Relaxed point defects in Sr2ThGe4O12 (P4/nbm)

Each is one defect in a periodic cell, named by the atoms that it adds and removes. Nearby atoms may have rearranged, and its site needn't be the most stable one. Unless it was free, the lattice is the bulk crystal's, which may come from another functional.

One Sr vacancy (Ge16O48Sr7Th4, net moment 1.9 μB), relaxed in r2SCAN:
75
Lattice="0 0 -10.52 -10.3731 0 -5.26 10.3731 10.3731 10.52" pbc="T T T"
O -8.419 0.665 -11.822
O -5.81 2.021 -11.808
Sr -5.079 0.096 -10.503
O -7.126 0.62 -9.275
O -5.822 3.22 -9.197
O -3.22 5.822 -9.197
O -3.886 1.342 -8.507
O -1.342 3.886 -8.507
Ge -2.604 0.286 -7.825
Ge -4.94 2.621 -7.846
Ge -0.286 2.604 -7.825
Ge -2.621 4.94 -7.846
O -1.306 1.306 -7.141
O -3.913 3.913 -7.149
O -8.285 0.641 -6.608
O -0.641 8.285 -6.608
O -5.825 1.973 -6.504
O 0.62 3.247 -6.505
O -1.973 5.825 -6.504
Sr 0 0 -5.26
Th 2.586 2.586 -5.26
Sr 0.096 5.294 -5.277
O 0.665 1.954 -3.958
O -5.887 3.222 -3.982
O 2.021 4.563 -3.972
O -3.222 5.887 -3.982
O -7.14 0.644 -3.903
O -0.644 7.14 -3.903
O -3.968 1.248 -3.374
O -1.248 3.968 -3.374
O 3.891 6.482 -3.219
O 1.452 8.921 -3.223
Ge -2.604 0.286 -2.668
Ge -4.945 2.577 -2.678
Ge -0.286 2.604 -2.668
Ge -2.577 4.945 -2.678
Ge 2.577 5.428 -2.582
Ge 0.286 7.769 -2.592
Ge 4.945 7.796 -2.582
Ge 2.604 10.087 -2.592
O -1.452 1.452 -2.037
O -3.891 3.891 -2.041
O 1.248 6.405 -1.886
O 3.968 9.125 -1.886
O 0.644 3.233 -1.357
O 7.14 9.73 -1.357
O 3.222 4.486 -1.278
O -2.021 5.81 -1.288
O 5.887 7.151 -1.278
O -0.665 8.419 -1.302
Th 2.451 2.451 0
Sr -0.096 5.079 0.017
Sr 5.187 5.187 0
Th 7.922 7.922 0
O 1.973 4.548 1.244
O -0.62 7.126 1.245
O 5.825 8.4 1.244
O 0.641 2.088 1.348
O 8.285 9.732 1.348
O 3.913 6.46 1.889
O 1.306 9.067 1.881
Ge 2.621 5.433 2.586
Ge 0.286 7.769 2.565
Ge 4.94 7.752 2.586
Ge 2.604 10.087 2.565
O 1.342 6.487 3.247
O 3.886 9.031 3.247
O 3.22 4.551 3.937
O 5.822 7.153 3.937
O 7.126 9.753 4.015
Sr 5.079 10.277 5.243
Sr 5.187 5.187 5.26
Th 7.787 7.787 5.26
O 5.81 8.352 6.548
O 8.419 9.708 6.562
